CsCuF3 (P4/mbm)

The starting structure is a guess, made by putting other elements into another crystal's structure, and relaxing or resizing it with learned potentials.

Our DFT code relaxed the cell in r2SCAN, with our DFT code's soft PAW datasets, plane waves to 500 eV, Gaussian smearing of 0.1 eV. That geometry also served for the hybrid HSE06 (our DFT code) and PBEsol+SOC (VASP). A copy was also relaxed with PBEsol (our DFT code).

Computing times, on virtual CPUs of a shared Intel Xeon server
Method | k-points | One run
r2SCAN (our DFT code) | 5×5×8 | 2.2 min on 1 CPU
r2SCAN (VASP) | 5×5×8 | not given
PBEsol (our DFT code) | 5×5×8 | 80 s on 1 CPU
PBEsol+SOC (VASP) | 5×5×8 | not given
r2SCAN+rVV10 (our DFT code) | 5×5×8 | 78 s on 1 CPU
HSE06 (our DFT code) | 3×3×5 | 91 s on 2 CPUs
PBEsol+DMFT (w2dynamics) | 10×6×6 | not given
One run is the wall time to compute the 10-atom cell from scratch, at fixed geometry with those k-points, plus any analysis of its bands, orbitals and charges, which differs between methods. DMFT's k-points and times are for primitive cells, which can have fewer atoms, and one run covers its bands and all the iterations of its loop.

The density of states is a broadened average over interpolated bands, and can be 20% or more from the value at the Fermi level itself. The spins were started parallel, and another order may lie lower.

Property | r2SCAN | HSE06 | PBEsol | PBEsol+SOC
Band gap (eV) | 0.83 | 3.72 | 0.00 | 0.00
Formation energy (eV/atom) | −2.339 | n/a | n/a | n/a
Spin moment per atom (μB) | 0.20 | 0.20 | 0.04 | 0.04
Volume per atom (Å³) | 16.26 | n/a | n/a | n/a
Density of states at E_F (states/eV per atom) | n/a | n/a | 0.21 | 0.23

In r2SCAN the valence edge is mainly F p and Cu d; the conduction edge is mainly Cu d. In VASP, r2SCAN converged to another spin state. The machine-learned potential SevenNet-0 disagrees on the volume per atom, giving 17.49 Å³. Dynamical mean-field theory (PBEsol+DMFT in w2dynamics; U = 9.4 eV and J = 0.98 eV on Cu d; a static U of 12 eV on F p) describes the paramagnet at 600 K. Such results depend on U and J, and a gap is typically 0.6 eV off. The paramagnet is an insulator, whose states are 59% Cu d just below the gap and 93% just above. It has a gap of about 5.5 eV and unscreened d moments of up to 1.0 μB.

At 0 K, PBEsol finds no imaginary vibration at the zone centre, though the machine-learned potential SevenNet-0 finds it unstable, with imaginary vibration at the zone centre (down to 35i cm⁻¹).

The crystal is tetragonal (P4/mbm). Its primitive cell in POSCAR format:
CsCuF3
1.0
6.3982 0 0
0 6.3982 0
0 0 3.9709
F Cu Cs
6 2 2
Direct
0 0.5 0
0.5 0 0
0.2052 0.7052 0.5
0.7948 0.2948 0.5
0.2948 0.2052 0.5
0.7052 0.7948 0.5
0 0.5 0.5
0.5 0 0.5
0 0 0
0.5 0.5 0